Relaxed structures: I4/mmm Ba2ZnN2(101) on R-3m CaGa2As2(11-20)

2 cells of Ba2ZnN2(101) on 1 of CaGa2As2(11-20), with [1-1-1] along [1-100]; the film is strained by +4.7% and −2.9% in the plane and +0.2% along its normal. The learned potential PET-MAD placed the film on the substrate, for up to three pairs of terminations. DFT then relaxed up to 6 Å on each side of the interface, with the rest of the substrate held and the rest of the film rigid, and the same atoms of each slab alone.

The interface (24 As, 24 Ba, 12 Ca, 24 Ga, 24 N and 12 Zn atoms), relaxed in r2SCAN+rVV10:
120
Lattice="6.8868 0 0 2.2956 8.2967 0 0 0 60.48" pbc="T T F"
As 5.643 1.868 6.987
As 3.53 6.44 6.978
Ca 3.441 0.003 7.202
Ga 1.523 5.299 7.445
Ga 7.659 2.981 7.459
Ca 6.884 0 8.984
Ga 4.654 2.933 9.015
Ga 4.529 5.369 9.008
As 2.307 1.905 9.087
As 6.882 6.387 9.073
As 5.722 1.905 11.082
Ga 1.107 2.927 11.094
Ga 8.071 5.376 11.089
As 3.461 6.39 11.079
Ca 5.738 8.291 11.091
Ca 0 0 13.057
As 2.296 1.917 13.057
Ga 4.591 2.937 13.057
Ga 4.591 5.36 13.057
As 6.887 6.379 13.057
Ca 3.443 0 15.045
As 5.739 1.917 15.045
Ga 1.148 2.937 15.045
Ga 8.035 5.36 15.045
As 3.443 6.379 15.045
Ca 0 0 17.033
As 2.296 1.917 17.033
Ga 4.591 2.937 17.033
Ga 4.591 5.36 17.033
As 6.887 6.379 17.033
Ca 3.443 0 19.021
As 5.739 1.917 19.021
Ga 1.148 2.937 19.021
Ga 8.035 5.36 19.021
As 3.443 6.379 19.021
Ca 0 0 21.009
As 2.296 1.917 21.009
Ga 4.591 2.937 21.009
Ga 4.591 5.36 21.009
As 6.887 6.379 21.009
Ca 3.443 0 22.998
As 5.739 1.917 22.998
Ga 1.148 2.937 22.998
Ga 8.035 5.36 22.998
As 3.443 6.379 22.998
As 2.291 1.906 24.966
Ga 4.564 2.954 24.952
Ga 4.587 5.395 25.014
As 6.886 6.393 24.964
Ca 2.304 8.266 24.98
As 5.785 1.873 26.932
Ca 3.425 0.003 27.026
Ga 1.189 2.951 26.962
Ga 8.007 5.379 26.962
As 3.404 6.434 27.061
Ga 4.303 2.973 28.497
Ga 4.98 5.285 28.579
As 2.261 1.902 28.987
As 6.982 6.456 28.959
Ca 6.6 0.412 29.545
Ba 2.267 4.709 30.864
Ba 4.887 7.688 31.402
N 2.362 8.287 31.695
Zn 5.404 0.544 32.477
Zn 5.926 4.718 32.484
N 7.631 4.229 32.709
N 4.257 5.395 32.67
N 3.819 0.851 33.301
Ba 1.384 1.954 33.801
Ba 2.283 6.11 34.026
Ba 4.643 3.035 35.052
Ba 5.795 7.227 35.206
N 2.363 3.827 35.938
N 3.475 8.024 35.87
Zn 6.438 0.211 36.475
Zn 7.586 4.359 36.475
N 4.804 0.687 37.1
N 5.952 4.835 37.1
Ba 2.485 1.457 37.837
Ba 3.633 5.605 37.837
Ba 5.831 2.718 39.065
Ba 6.979 6.867 39.065
N 3.513 3.51 39.795
N 4.661 7.659 39.795
Zn 1.879 3.971 40.431
Zn 3.026 8.12 40.431
N 5.984 0.299 41.057
N 7.131 4.448 41.057
Ba 3.664 1.069 41.794
Ba 4.812 5.217 41.794
Ba 7.011 2.331 43.021
Ba 8.158 6.479 43.021
N 4.692 3.123 43.752
N 5.84 7.271 43.752
Zn 3.058 3.584 44.388
Zn 4.206 7.732 44.388
N 1.424 4.06 45.013
N 2.572 8.208 45.013
Ba 4.844 0.682 45.75
Ba 5.992 4.83 45.75
Ba 1.303 1.943 46.978
Ba 2.451 6.092 46.978
N 5.872 2.735 47.708
N 7.02 6.884 47.708
Zn 4.238 3.196 48.344
Zn 5.386 7.345 48.344
N 2.565 3.736 48.825
N 3.713 7.884 48.825
Ba 6.101 0.269 49.711
Ba 7.249 4.418 49.711
Ba 2.656 1.514 50.887
Ba 3.804 5.662 50.887
N 7.261 2.22 52.058
N 8.409 6.368 52.058
Zn 5.542 2.802 52.353
N 3.855 3.411 52.398
Zn 6.69 6.95 52.353
N 5.003 7.559 52.398
Ba 1.761 4.054 53.537
Ba 2.909 8.202 53.537

The strained slab of I4/mmm Ba2ZnN2(101) alone (24 Ba, 24 N and 12 Zn atoms), relaxed in r2SCAN+rVV10:
60
Lattice="6.8868 0 0 2.2956 8.2967 0 0 0 35.84" pbc="T T F"
Ba 3.225 3.495 6.815
Ba 4.374 7.643 6.814
N 6.843 0.002 7.906
N 7.991 4.15 7.907
Zn 5.153 0.608 7.97
Zn 6.3 4.756 7.971
N 3.428 1.191 8.272
N 4.575 5.339 8.272
Ba 1.144 1.895 9.438
Ba 2.291 6.044 9.438
Ba 4.598 3.111 10.62
Ba 5.745 7.259 10.62
N 2.367 3.822 11.494
N 3.514 7.97 11.493
Zn 6.442 0.21 11.986
Zn 7.59 4.358 11.986
N 4.808 0.686 12.612
N 5.955 4.834 12.612
Ba 2.489 1.456 13.348
Ba 3.636 5.604 13.348
Ba 5.835 2.718 14.576
Ba 6.982 6.866 14.576
N 3.517 3.51 15.307
N 4.665 7.658 15.307
Zn 1.882 3.971 15.942
Zn 3.03 8.119 15.942
N 5.987 0.298 16.568
N 7.135 4.447 16.568
Ba 3.668 1.068 17.305
Ba 4.816 5.217 17.305
Ba 7.014 2.33 18.533
Ba 8.162 6.478 18.533
N 4.696 3.122 19.263
N 5.844 7.271 19.263
Zn 3.062 3.583 19.899
Zn 4.21 7.731 19.899
N 1.428 4.059 20.525
N 2.576 8.208 20.525
Ba 4.848 0.681 21.261
Ba 5.996 4.829 21.261
Ba 1.307 1.942 22.489
Ba 2.455 6.091 22.489
N 5.876 2.735 23.22
N 7.024 6.883 23.22
Zn 4.242 3.196 23.855
Zn 5.389 7.344 23.855
N 2.569 3.735 24.336
N 3.716 7.883 24.336
Ba 6.105 0.268 25.222
Ba 7.253 4.417 25.222
Ba 2.66 1.513 26.398
Ba 3.807 5.661 26.398
N 7.265 2.219 27.569
N 8.413 6.367 27.569
Zn 5.546 2.801 27.864
N 3.859 3.41 27.91
Zn 6.694 6.949 27.864
N 5.006 7.559 27.91
Ba 1.765 4.053 29.048
Ba 2.912 8.201 29.048
